Relaxed structures from a DFT study of N on Cl's site in free-standing monolayer ZrNCl (β)

They can include metastable forms and reference structures, such as a clean host or a free molecule. Learned potentials proposed many of the starting structures, and made any amorphous part.

A slab (Cl53N55Zr54, charge +2), relaxed in r2SCAN+rVV10:
162
Lattice="16.2167 9.3627 0 -16.2167 9.3627 0 0 0 22" pbc="T T F"
Cl -0.035 2.102 7.846
Cl 3.612 2.091 7.84
Cl 1.798 17.673 7.839
Cl -3.557 2.072 7.914
Cl 1.805 5.118 7.94
Cl -9.034 5.236 7.892
Cl -5.399 5.198 7.887
Cl -1.769 5.166 7.915
Cl 5.392 5.174 7.896
Cl -7.25 8.327 7.892
Cl -3.603 8.3 7.883
Cl 0.009 8.281 7.892
Cl 3.602 8.31 7.879
Cl 7.22 8.323 7.875
Cl 10.851 8.335 7.892
Cl -9.056 11.431 7.907
Cl -5.422 11.432 7.877
Cl -1.796 11.431 7.874
Cl 1.806 11.446 7.879
Cl 5.408 11.462 7.877
Cl 9.029 11.454 7.883
Cl -7.209 14.559 7.879
Cl -3.594 14.571 7.878
Cl 0.017 14.589 7.895
Cl 3.592 14.61 7.907
Cl -1.728 17.725 7.938
Cl -10.921 8.386 7.953
Zr 1.776 1.055 9.436
Zr -1.785 1.032 9.735
Zr 0.016 4.15 9.736
Zr -7.209 4.168 9.672
Zr -3.608 4.164 9.675
Zr 3.632 4.173 9.703
Zr -12.637 7.308 9.731
Zr -9.022 7.29 9.693
Zr -5.412 7.28 9.673
Zr -1.8 7.271 9.68
Zr 1.809 7.285 9.686
Zr 5.422 7.298 9.66
Zr 9.017 7.285 9.667
Zr -10.846 10.411 9.732
Zr -7.221 10.4 9.674
Zr -3.61 10.388 9.661
Zr 0.002 10.395 9.667
Zr 3.611 10.407 9.662
Zr 7.217 10.416 9.661
Zr 10.821 10.406 9.68
Zr -8.999 13.524 9.674
Zr -5.405 13.516 9.662
Zr -1.807 13.502 9.659
Zr 1.808 13.515 9.673
Zr 5.402 13.537 9.673
Zr -3.603 16.637 9.685
Zr 0.004 16.615 9.702
N -5.399 3.124 10.14
N -7.22 6.249 10.14
N -3.603 6.234 10.141
N 7.214 6.239 10.129
N 3.617 6.255 10.134
N -1.8 9.349 10.129
N -5.418 9.355 10.128
N 1.808 9.361 10.131
N 5.416 9.376 10.119
N 9.022 9.369 10.129
N -7.212 12.478 10.131
N -3.61 12.468 10.119
N 0.006 12.479 10.128
N 3.606 12.49 10.131
N 7.208 12.498 10.128
N -5.402 15.6 10.13
N -1.807 15.587 10.133
N 1.827 3.008 10.237
N -1.782 3.11 10.176
N 0.01 6.214 10.165
N -10.841 6.267 10.156
N -16.107 9.397 10.235
N -9.046 9.376 10.156
N 12.642 9.368 10.165
N -10.815 12.468 10.165
N 1.815 15.616 10.164
N -12.797 9.469 10.274
N -7.202 4.164 11.842
N -3.6 4.159 11.847
N -5.405 7.276 11.843
N 5.433 7.311 11.832
N 9.015 7.286 11.836
N -7.213 10.397 11.842
N -3.609 10.386 11.831
N 0 10.396 11.836
N 3.611 10.408 11.832
N 7.219 10.416 11.831
N -9.001 13.526 11.845
N -5.406 13.515 11.832
N -1.813 13.486 11.831
N 1.805 13.516 11.844
N 5.409 13.532 11.841
N 0.011 4.164 11.918
N 3.685 4.244 11.862
N -12.602 7.32 11.887
N -9.013 7.284 11.858
N -1.801 7.277 11.852
N 1.808 7.291 11.854
N -10.839 10.375 11.888
N 10.816 10.406 11.852
N 14.418 10.392 11.917
N -0.03 16.533 11.861
N -3.608 16.635 11.853
Zr -1.842 3.144 12.299
Zr -7.204 6.24 12.308
Zr -3.61 6.25 12.309
Zr -0.004 6.281 12.332
Zr 3.65 6.318 12.313
Zr 7.223 6.253 12.299
Zr 12.576 9.348 12.331
Zr -8.995 9.357 12.321
Zr -5.408 9.356 12.299
Zr -1.806 9.364 12.3
Zr 1.808 9.376 12.3
Zr 5.422 9.387 12.293
Zr 9.006 9.366 12.299
Zr -10.77 12.503 12.334
Zr -7.197 12.479 12.301
Zr -3.617 12.457 12.293
Zr -0.002 12.464 12.299
Zr 3.613 12.477 12.301
Zr 7.212 12.489 12.299
Zr 10.8 12.486 12.309
Zr -1.844 15.527 12.312
Zr -5.414 15.592 12.299
Zr 1.805 15.56 12.333
Zr 5.418 15.595 12.321
N 1.569 1.176 12.405
Zr 1.891 3.347 12.383
Zr -12.575 9.34 12.397
Zr -0.152 18.537 12.381
N 0.738 1.654 13.215
Cl -3.57 2.084 14.117
Cl 3.66 2.138 14.147
Cl -9.006 5.2 14.101
Cl -5.397 5.196 14.097
Cl -1.79 5.171 14.117
Cl 5.436 5.234 14.109
Cl -10.813 8.323 14.131
Cl -7.205 8.319 14.101
Cl -3.603 8.315 14.094
Cl -0.001 8.331 14.102
Cl 3.624 8.349 14.098
Cl 7.218 8.335 14.088
Cl 10.803 8.318 14.102
Cl -9.002 11.444 14.102
Cl -5.408 11.433 14.089
Cl -1.807 11.427 14.088
Cl 1.806 11.439 14.09
Cl 9.016 11.447 14.094
Cl 5.414 11.45 14.089
Cl -3.617 14.533 14.097
Cl -0.012 14.521 14.108
Cl -7.203 14.563 14.09
Cl 3.607 14.558 14.102
Cl 1.782 17.611 14.144
Cl 1.826 5.275 14.161
Cl -1.852 17.627 14.159

A slab (Cl53N55Zr54, charge +2, net moment 2 μB), relaxed in r2SCAN+rVV10:
162
Lattice="16.2167 9.3627 0 -16.2167 9.3627 0 0 0 22" pbc="T T F"
Cl -3.553 2.076 7.903
Cl 0.014 2.073 7.919
Cl 3.565 2.069 7.908
Cl 1.8 5.138 7.922
Cl -9.027 5.23 7.875
Cl -5.396 5.196 7.872
Cl -1.772 5.161 7.903
Cl 5.392 5.177 7.878
Cl 9.004 5.197 7.862
Cl -7.241 8.324 7.875
Cl -3.603 8.3 7.865
Cl 0.005 8.288 7.874
Cl 3.601 8.319 7.859
Cl 7.218 8.325 7.855
Cl 10.843 8.336 7.874
Cl -14.424 8.362 7.908
Cl -10.897 8.372 7.938
Cl 14.468 8.356 7.922
Cl -9.057 11.433 7.894
Cl -5.423 11.431 7.858
Cl -1.799 11.433 7.855
Cl 1.803 11.451 7.862
Cl 5.407 11.465 7.858
Cl 9.029 11.454 7.865
Cl -3.602 14.568 7.859
Cl 0.015 14.589 7.878
Cl 3.589 14.611 7.894
Zr 1.783 1.051 9.633
Zr 5.423 7.305 9.641
Zr 9.013 7.285 9.648
Zr -3.612 10.389 9.642
Zr 0 10.398 9.648
Zr 3.609 10.411 9.643
Zr 7.216 10.418 9.641
Zr -5.409 13.516 9.643
Zr -1.813 13.497 9.641
Zr -7.209 4.168 9.656
Zr -3.61 4.165 9.665
Zr 0.009 4.166 9.726
Zr 3.636 4.188 9.686
Zr -12.626 7.297 9.724
Zr -9.017 7.287 9.678
Zr -5.412 7.28 9.656
Zr -1.804 7.278 9.664
Zr 1.806 7.294 9.668
Zr -10.83 10.408 9.724
Zr -7.216 10.4 9.657
Zr 10.813 10.407 9.664
Zr 14.415 10.393 9.725
Zr -9 13.525 9.661
Zr 1.806 13.516 9.661
Zr 5.404 13.533 9.657
Zr -3.612 16.635 9.668
Zr -0.007 16.604 9.685
N -5.399 3.125 10.127
N -7.215 6.246 10.124
N -3.604 6.234 10.127
N 7.211 6.241 10.112
N -10.828 6.256 10.144
N 3.618 6.27 10.118
N -9.03 9.37 10.144
N -5.415 9.354 10.112
N -1.802 9.353 10.112
N 1.805 9.367 10.113
N 5.415 9.382 10.102
N 9.017 9.368 10.112
N -7.213 12.479 10.115
N -3.615 12.466 10.101
N 0.003 12.481 10.112
N 3.605 12.491 10.115
N 7.21 12.497 10.112
N -5.407 15.6 10.113
N -1.819 15.578 10.118
N -1.781 3.109 10.177
N 1.826 3.084 10.245
N 0.003 6.227 10.152
N -16.173 9.36 10.245
N 12.628 9.368 10.152
N -10.817 12.475 10.158
N 1.806 15.614 10.158
N -12.72 9.425 10.267
N -7.204 4.163 11.827
N -3.603 4.161 11.837
N 7.22 4.168 11.832
N -9.007 7.281 11.846
N -5.405 7.278 11.827
N -1.811 7.286 11.838
N 1.806 7.297 11.838
N 5.436 7.319 11.815
N 9.013 7.288 11.818
N -7.202 10.401 11.827
N -3.61 10.388 11.814
N -0.003 10.397 11.818
N 3.609 10.408 11.815
N 7.217 10.416 11.814
N 10.803 10.409 11.837
N -5.407 13.517 11.815
N -1.818 13.479 11.814
N 1.802 13.511 11.832
N 5.41 13.52 11.827
N -3.614 16.634 11.838
N 0.002 4.189 11.926
N 3.678 4.26 11.852
N -12.596 7.279 11.887
N -10.8 10.39 11.887
N 14.392 10.387 11.926
N -0.049 16.531 11.851
N 1.757 1.067 12.159
Zr -1.849 3.148 12.291
Zr -7.203 6.24 12.294
Zr -3.615 6.254 12.297
Zr -0.014 6.302 12.321
Zr 3.653 6.335 12.295
Zr 7.223 6.256 12.284
Zr 12.554 9.345 12.321
Zr -8.975 9.357 12.311
Zr -5.404 9.357 12.285
Zr -1.809 9.371 12.284
Zr 1.806 9.382 12.283
Zr 5.421 9.392 12.277
Zr 8.998 9.365 12.284
Zr -10.764 12.506 12.323
Zr -7.195 12.482 12.288
Zr -3.621 12.456 12.277
Zr -0.005 12.463 12.284
Zr 3.612 12.475 12.288
Zr 7.213 12.486 12.285
Zr 10.795 12.488 12.297
Zr -1.858 15.515 12.295
Zr -5.42 15.591 12.283
Zr 1.805 15.553 12.323
Zr 5.428 15.579 12.311
Zr 1.881 3.391 12.358
Zr -12.519 9.308 12.41
Zr -0.194 18.522 12.358
N 0.959 1.527 13.051
Cl -3.587 2.09 14.109
Cl 3.654 2.152 14.108
Cl -5.401 5.199 14.083
Cl -1.801 5.183 14.109
Cl 5.438 5.244 14.093
Cl 9.017 5.205 14.076
Cl 1.828 5.285 14.145
Cl -10.784 8.307 14.14
Cl -7.194 8.319 14.09
Cl -3.606 8.32 14.081
Cl -0.004 8.342 14.091
Cl 7.217 8.338 14.074
Cl 10.793 8.317 14.091
Cl 3.623 8.356 14.083
Cl -5.403 11.436 14.076
Cl -1.81 11.428 14.074
Cl 1.803 11.436 14.076
Cl 5.413 11.446 14.076
Cl 9.01 11.446 14.081
Cl -8.986 11.453 14.096
Cl -3.623 14.531 14.083
Cl -0.02 14.515 14.093
Cl 3.607 14.54 14.096
Cl 7.217 14.555 14.09
Cl -1.862 17.621 14.145
Cl 1.764 17.606 14.108

A slab (Cl53N55Zr54), relaxed in r2SCAN+rVV10:
162
Lattice="16.2167 9.3627 0 -16.2167 9.3627 0 0 0 22" pbc="T T F"
Cl -3.594 2.079 7.869
Cl 0.011 2.074 7.904
Cl 3.573 2.071 7.924
Cl -9.014 5.216 7.872
Cl -5.403 5.2 7.865
Cl -1.795 5.194 7.869
Cl 1.802 5.197 7.88
Cl 5.4 5.188 7.873
Cl -10.857 8.349 7.916
Cl -7.223 8.32 7.872
Cl -3.608 8.317 7.86
Cl 0 8.331 7.857
Cl 3.606 8.335 7.854
Cl 7.206 8.324 7.855
Cl 10.803 8.319 7.857
Cl 14.418 8.324 7.88
Cl -14.421 8.354 7.925
Cl -9.029 11.431 7.883
Cl -5.417 11.433 7.86
Cl -1.803 11.444 7.855
Cl 1.807 11.456 7.86
Cl 5.409 11.458 7.86
Cl 9.012 11.45 7.86
Cl -7.217 14.554 7.86
Cl -3.614 14.556 7.855
Cl 0.009 14.576 7.873
Cl 3.605 14.587 7.883
Zr 1.771 1.059 9.744
Zr -7.206 4.165 9.67
Zr -3.601 4.16 9.668
Zr 0.005 4.19 9.681
Zr 3.619 4.175 9.694
Zr -12.622 7.302 9.724
Zr -9.015 7.286 9.688
Zr -5.408 7.279 9.67
Zr -1.805 7.293 9.663
Zr 1.807 7.301 9.666
Zr 5.412 7.293 9.659
Zr 9.003 7.278 9.661
Zr -10.833 10.402 9.724
Zr -7.217 10.397 9.673
Zr -3.611 10.4 9.66
Zr 0.001 10.41 9.662
Zr 3.608 10.415 9.661
Zr 7.206 10.412 9.66
Zr 10.799 10.401 9.663
Zr 14.392 10.386 9.681
Zr -9.01 13.516 9.674
Zr -5.414 13.515 9.661
Zr -1.808 13.513 9.659
Zr 1.808 13.529 9.674
Zr 5.407 13.536 9.673
Zr -3.618 16.631 9.666
Zr -0.004 16.625 9.694
N -5.399 3.123 10.122
N -1.782 3.109 10.131
N -10.813 6.249 10.143
N -7.207 6.242 10.129
N -3.602 6.235 10.122
N 7.205 6.238 10.118
N 0 6.272 10.121
N 3.61 6.267 10.115
N 12.586 9.348 10.121
N -9.016 9.361 10.144
N -5.41 9.355 10.121
N -1.804 9.369 10.116
N 1.805 9.379 10.116
N 5.408 9.375 10.113
N 9.002 9.362 10.116
N -10.807 12.474 10.144
N -7.211 12.475 10.124
N -3.613 12.476 10.113
N 0.002 12.487 10.118
N 3.609 12.491 10.124
N 7.212 12.491 10.121
N -5.418 15.594 10.116
N -1.821 15.587 10.115
N 1.812 15.606 10.144
N 1.785 3.146 10.168
N -12.665 9.393 10.228
N 16.187 9.365 10.169
N -7.199 4.159 11.838
N -3.588 4.152 11.831
N 3.676 4.223 11.843
N -5.4 7.276 11.838
N -1.818 7.298 11.837
N 1.81 7.302 11.837
N 5.423 7.303 11.828
N 9.007 7.284 11.831
N -7.2 10.399 11.842
N -3.609 10.399 11.83
N -0.002 10.404 11.831
N 3.608 10.409 11.831
N 7.208 10.411 11.83
N 10.789 10.409 11.837
N -8.997 13.528 11.843
N -5.408 13.517 11.831
N -1.811 13.498 11.828
N 1.804 13.512 11.843
N 5.413 13.52 11.841
N -3.617 16.628 11.837
N -0.017 16.551 11.842
N -0.032 4.243 11.869
N -9.001 7.278 11.855
N -10.79 10.399 11.881
N 14.328 10.39 11.869
N 3.618 16.629 11.881
N -14.399 10.394 12.003
Zr -1.791 3.115 12.248
Zr -5.402 3.122 12.291
Zr 5.419 3.132 12.32
Zr 1.784 3.267 12.322
Zr -7.202 6.239 12.298
Zr -3.602 6.238 12.291
Zr 7.212 6.245 12.29
Zr -0.01 6.3 12.3
Zr 3.632 6.277 12.289
Zr 12.557 9.343 12.3
Zr 16.081 9.306 12.321
Zr -8.996 9.361 12.313
Zr -5.404 9.357 12.292
Zr -1.808 9.375 12.288
Zr 1.806 9.376 12.288
Zr 5.41 9.376 12.287
Zr 8.995 9.362 12.288
Zr -7.205 12.48 12.296
Zr -3.613 12.473 12.287
Zr 0 12.479 12.289
Zr 3.609 12.483 12.296
Zr 7.213 12.485 12.292
Zr -5.416 15.594 12.287
Zr -1.818 15.563 12.289
Zr 1.8 15.588 12.32
Zr 5.414 15.594 12.313
Zr -12.574 9.341 12.402
N 0.847 1.592 13.016
Cl -3.586 2.087 14.108
Cl -5.393 5.194 14.094
Cl -1.799 5.183 14.108
Cl 1.801 5.242 14.119
Cl 5.434 5.239 14.113
Cl 9.018 5.206 14.096
Cl -10.778 8.303 14.146
Cl -7.189 8.316 14.106
Cl -3.603 8.321 14.096
Cl -0.005 8.343 14.103
Cl 3.613 8.34 14.097
Cl 7.212 8.333 14.093
Cl 10.79 8.317 14.103
Cl 14.379 8.303 14.118
Cl -5.398 11.439 14.097
Cl -1.809 11.434 14.093
Cl 1.803 11.434 14.097
Cl 5.413 11.44 14.097
Cl 9.011 11.444 14.096
Cl -12.54 11.481 14.128
Cl -8.974 11.451 14.114
Cl -3.614 14.547 14.096
Cl -0.018 14.521 14.112
Cl 3.615 14.53 14.114
Cl 7.222 14.551 14.106
Cl 1.806 17.603 14.127

A slab (Cl53N55Zr54, net moment 2 μB), relaxed in r2SCAN+rVV10:
162
Lattice="16.2167 9.3627 0 -16.2167 9.3627 0 0 0 22" pbc="T T F"
Cl -0.002 2.082 7.875
Cl 3.604 2.081 7.888
Cl -9.009 5.203 7.891
Cl -5.407 5.203 7.886
Cl -1.805 5.207 7.878
Cl 1.804 5.207 7.883
Cl 5.406 5.202 7.891
Cl 9.007 5.2 7.89
Cl -14.415 8.322 7.888
Cl -10.813 8.324 7.893
Cl -7.209 8.322 7.891
Cl -3.606 8.324 7.888
Cl -0.001 8.329 7.886
Cl 3.605 8.328 7.887
Cl 7.207 8.324 7.889
Cl 10.805 8.321 7.886
Cl -9.009 11.441 7.891
Cl -5.408 11.442 7.89
Cl -1.804 11.444 7.889
Cl 1.802 11.446 7.889
Cl 5.406 11.446 7.89
Cl 9.007 11.445 7.888
Cl 12.607 11.443 7.878
Cl -3.608 14.561 7.887
Cl 0 14.563 7.89
Cl 3.606 14.565 7.891
Cl -1.805 17.681 7.883
Zr 1.799 1.042 9.68
Zr -7.208 4.162 9.692
Zr -3.605 4.162 9.682
Zr 0.002 4.169 9.674
Zr 3.606 4.164 9.698
Zr 7.206 4.16 9.694
Zr -12.614 7.283 9.696
Zr -9.01 7.283 9.695
Zr -5.406 7.282 9.692
Zr -1.803 7.286 9.688
Zr 1.803 7.288 9.689
Zr 5.405 7.284 9.692
Zr 9.007 7.281 9.692
Zr 12.609 7.279 9.689
Zr -10.813 10.403 9.696
Zr -7.209 10.402 9.694
Zr -3.605 10.403 9.693
Zr -0.001 10.406 9.692
Zr 3.604 10.406 9.693
Zr 7.206 10.404 9.693
Zr 10.808 10.402 9.688
Zr 14.41 10.398 9.674
Zr -5.408 13.522 9.693
Zr -1.804 13.523 9.692
Zr 1.802 13.526 9.694
Zr 5.405 13.526 9.694
Zr -0.001 16.642 9.697
N -0.005 0.004 10.139
N -5.404 3.122 10.143
N -1.801 3.12 10.131
N 1.796 3.123 10.139
N -10.811 6.243 10.15
N -7.207 6.242 10.148
N -3.604 6.24 10.144
N -0.001 6.249 10.138
N 3.603 6.249 10.143
N 7.207 6.242 10.147
N 10.808 6.24 10.146
N -12.618 9.366 10.149
N -9.01 9.362 10.15
N -5.406 9.361 10.148
N -1.803 9.364 10.147
N 1.802 9.367 10.146
N 5.405 9.365 10.147
N 9.008 9.364 10.147
N 12.607 9.36 10.138
N -10.81 12.481 10.147
N -7.209 12.482 10.149
N -3.606 12.483 10.147
N 0 12.485 10.147
N 3.604 12.486 10.149
N 7.208 12.485 10.148
N -1.808 15.602 10.143
N 1.805 15.605 10.147
N -0.017 4.182 11.839
N -14.396 10.393 11.848
N 14.39 10.408 11.839
N -7.204 4.16 11.86
N -3.597 4.157 11.851
N 3.619 4.174 11.858
N 7.207 4.162 11.862
N -12.611 7.283 11.864
N -9.008 7.281 11.863
N -5.403 7.28 11.86
N -1.805 7.282 11.86
N 1.8 7.285 11.858
N 5.407 7.285 11.86
N 9.008 7.283 11.861
N 12.61 7.282 11.858
N -10.811 10.402 11.865
N -7.207 10.402 11.863
N -3.605 10.403 11.861
N -0.002 10.403 11.861
N 3.604 10.405 11.861
N 7.207 10.404 11.861
N 10.81 10.406 11.859
N -5.407 13.523 11.861
N -1.804 13.522 11.86
N 1.801 13.524 11.862
N 5.407 13.524 11.863
N -0.003 16.625 11.858
Zr -0.023 0.018 12.316
Zr -5.402 3.121 12.31
Zr -1.795 3.118 12.285
Zr 1.773 3.132 12.317
Zr 5.401 3.125 12.318
Zr -10.811 6.241 12.318
Zr -7.206 6.241 12.315
Zr -3.602 6.239 12.31
Zr 3.606 6.243 12.313
Zr 7.206 6.242 12.315
Zr 10.809 6.241 12.314
Zr -0.002 6.253 12.311
Zr -12.606 9.359 12.326
Zr -9.009 9.363 12.318
Zr -5.406 9.362 12.316
Zr -1.803 9.365 12.315
Zr 1.802 9.365 12.314
Zr 5.405 9.364 12.315
Zr 9.007 9.363 12.315
Zr 12.603 9.359 12.311
Zr -7.209 12.484 12.317
Zr -3.605 12.484 12.315
Zr -0.001 12.485 12.315
Zr 3.603 12.485 12.317
Zr 7.208 12.484 12.316
Zr -1.802 15.602 12.313
Zr 1.797 15.606 12.318
N 0.242 1.94 13.479
Cl -3.567 2.081 14.116
Cl 3.591 2.082 14.119
Cl -9.005 5.199 14.12
Cl -5.396 5.196 14.115
Cl -1.784 5.17 14.116
Cl 1.784 5.194 14.114
Cl 5.407 5.206 14.123
Cl 9.01 5.203 14.119
Cl -14.422 8.332 14.119
Cl -10.807 8.32 14.125
Cl -7.204 8.32 14.12
Cl -3.601 8.316 14.118
Cl -0.003 8.323 14.119
Cl 3.601 8.323 14.119
Cl 7.208 8.325 14.119
Cl 10.81 8.325 14.119
Cl 14.413 8.341 14.114
Cl -9.009 11.443 14.121
Cl -5.405 11.442 14.119
Cl -1.804 11.442 14.119
Cl 1.801 11.443 14.119
Cl 5.407 11.444 14.119
Cl 9.016 11.444 14.118
Cl -3.605 14.567 14.119
Cl -0.003 14.561 14.123
Cl 3.604 14.564 14.121

A slab (Cl53N55Zr54, charge +1, net moment 1 μB), relaxed in r2SCAN+rVV10:
162
Lattice="16.2167 9.3627 0 -16.2167 9.3627 0 0 0 22" pbc="T T F"
Cl -3.581 2.076 7.883
Cl 0.011 2.074 7.896
Cl 3.571 2.063 7.908
Cl -9.026 5.225 7.878
Cl -5.406 5.202 7.869
Cl -1.787 5.184 7.883
Cl 1.804 5.172 7.899
Cl 5.401 5.182 7.879
Cl -7.237 8.325 7.878
Cl -3.607 8.313 7.867
Cl 0.003 8.307 7.873
Cl 3.605 8.324 7.864
Cl 7.215 8.324 7.862
Cl 10.827 8.328 7.873
Cl -14.417 8.359 7.908
Cl -10.886 8.366 7.935
Cl -9.04 11.433 7.892
Cl -5.418 11.435 7.866
Cl -1.8 11.437 7.862
Cl 1.805 11.449 7.868
Cl 5.407 11.459 7.866
Cl 9.016 11.451 7.867
Cl -7.21 14.559 7.868
Cl -3.604 14.562 7.864
Cl 0.014 14.578 7.879
Cl 3.597 14.597 7.892
Cl -1.776 17.698 7.899
Zr 1.768 1.06 9.666
Zr -7.212 4.168 9.665
Zr -3.612 4.166 9.66
Zr 0.005 4.173 9.698
Zr 3.63 4.179 9.687
Zr -12.63 7.304 9.728
Zr -9.021 7.289 9.687
Zr -5.414 7.283 9.665
Zr -1.804 7.283 9.668
Zr 1.807 7.291 9.672
Zr 5.418 7.296 9.657
Zr 9.012 7.283 9.662
Zr -10.839 10.407 9.728
Zr -7.219 10.401 9.67
Zr -3.611 10.394 9.657
Zr 0.001 10.401 9.661
Zr 3.609 10.408 9.659
Zr 7.212 10.414 9.657
Zr 10.81 10.405 9.668
Zr 14.407 10.393 9.698
Zr -9.002 13.521 9.672
Zr -5.408 13.517 9.659
Zr -1.808 13.506 9.657
Zr 1.808 13.52 9.672
Zr 5.402 13.535 9.67
Zr -3.608 16.636 9.672
Zr -0.002 16.614 9.687
N -5.404 3.124 10.124
N -1.793 3.116 10.143
N -7.216 6.247 10.129
N -3.606 6.24 10.124
N 0.002 6.238 10.141
N 7.212 6.24 10.121
N -10.827 6.256 10.148
N 3.615 6.263 10.121
N -9.029 9.369 10.148
N -5.415 9.358 10.121
N -1.803 9.358 10.12
N 1.806 9.366 10.121
N 5.413 9.375 10.114
N 9.013 9.366 10.12
N 12.618 9.363 10.141
N -7.209 12.479 10.125
N -3.611 12.472 10.114
N 0.004 12.481 10.121
N 3.607 12.488 10.125
N 7.207 12.494 10.121
N -5.407 15.6 10.121
N -1.815 15.585 10.122
N 1.81 3.112 10.184
N -16.204 9.36 10.184
N -10.808 12.472 10.151
N 1.814 15.608 10.151
N -12.719 9.424 10.259
N -7.205 4.163 11.834
N -3.606 4.163 11.83
N 3.68 4.229 11.848
N -5.406 7.279 11.834
N -1.809 7.283 11.84
N 1.806 7.29 11.841
N 5.428 7.306 11.828
N 9.014 7.286 11.83
N -7.205 10.401 11.838
N -3.608 10.393 11.827
N -0.001 10.397 11.83
N 3.608 10.405 11.829
N 7.214 10.412 11.827
N 10.807 10.409 11.84
N -8.997 13.528 11.841
N -5.405 13.519 11.829
N -1.811 13.493 11.828
N 1.804 13.512 11.841
N 5.409 13.523 11.838
N -0.02 16.545 11.848
N -3.609 16.638 11.841
N -0.012 4.181 11.891
N -12.599 7.291 11.885
N -9.008 7.282 11.854
N -10.812 10.387 11.885
N 14.392 10.404 11.891
N 1.719 1.089 12.12
Zr -1.836 3.141 12.266
Zr 1.849 3.294 12.328
Zr -7.206 6.241 12.298
Zr -3.611 6.249 12.293
Zr 7.219 6.25 12.292
Zr -0.008 6.279 12.311
Zr 3.64 6.295 12.298
Zr -8.994 9.36 12.314
Zr -5.406 9.359 12.291
Zr -1.807 9.367 12.29
Zr 1.806 9.372 12.29
Zr 5.416 9.38 12.287
Zr 9.003 9.365 12.29
Zr 12.576 9.352 12.311
Zr -10.781 12.497 12.325
Zr -7.199 12.482 12.296
Zr -3.613 12.466 12.287
Zr -0.001 12.47 12.292
Zr 3.609 12.477 12.296
Zr 7.21 12.486 12.291
Zr 10.801 12.487 12.293
Zr -1.83 15.547 12.298
Zr -5.411 15.597 12.29
Zr 1.805 15.572 12.325
Zr 5.416 15.593 12.314
Zr -0.126 18.598 12.328
Zr -12.573 9.34 12.409
N 0.903 1.56 13.127
Cl -3.581 2.092 14.105
Cl 3.678 2.128 14.133
Cl -5.399 5.198 14.089
Cl -1.801 5.177 14.105
Cl 1.811 5.246 14.128
Cl 5.436 5.236 14.106
Cl 9.019 5.206 14.09
Cl -10.794 8.313 14.138
Cl -7.197 8.319 14.099
Cl -3.605 8.318 14.09
Cl -0.004 8.331 14.096
Cl 3.617 8.341 14.093
Cl 7.217 8.335 14.087
Cl 10.803 8.322 14.096
Cl -8.983 11.449 14.106
Cl -5.401 11.438 14.089
Cl -1.808 11.43 14.087
Cl 1.803 11.433 14.09
Cl 5.413 11.443 14.089
Cl 9.013 11.447 14.09
Cl -3.613 14.544 14.093
Cl -0.015 14.521 14.106
Cl 3.611 14.539 14.105
Cl 7.216 14.557 14.099
Cl 1.798 17.598 14.133
Cl -1.835 17.655 14.127
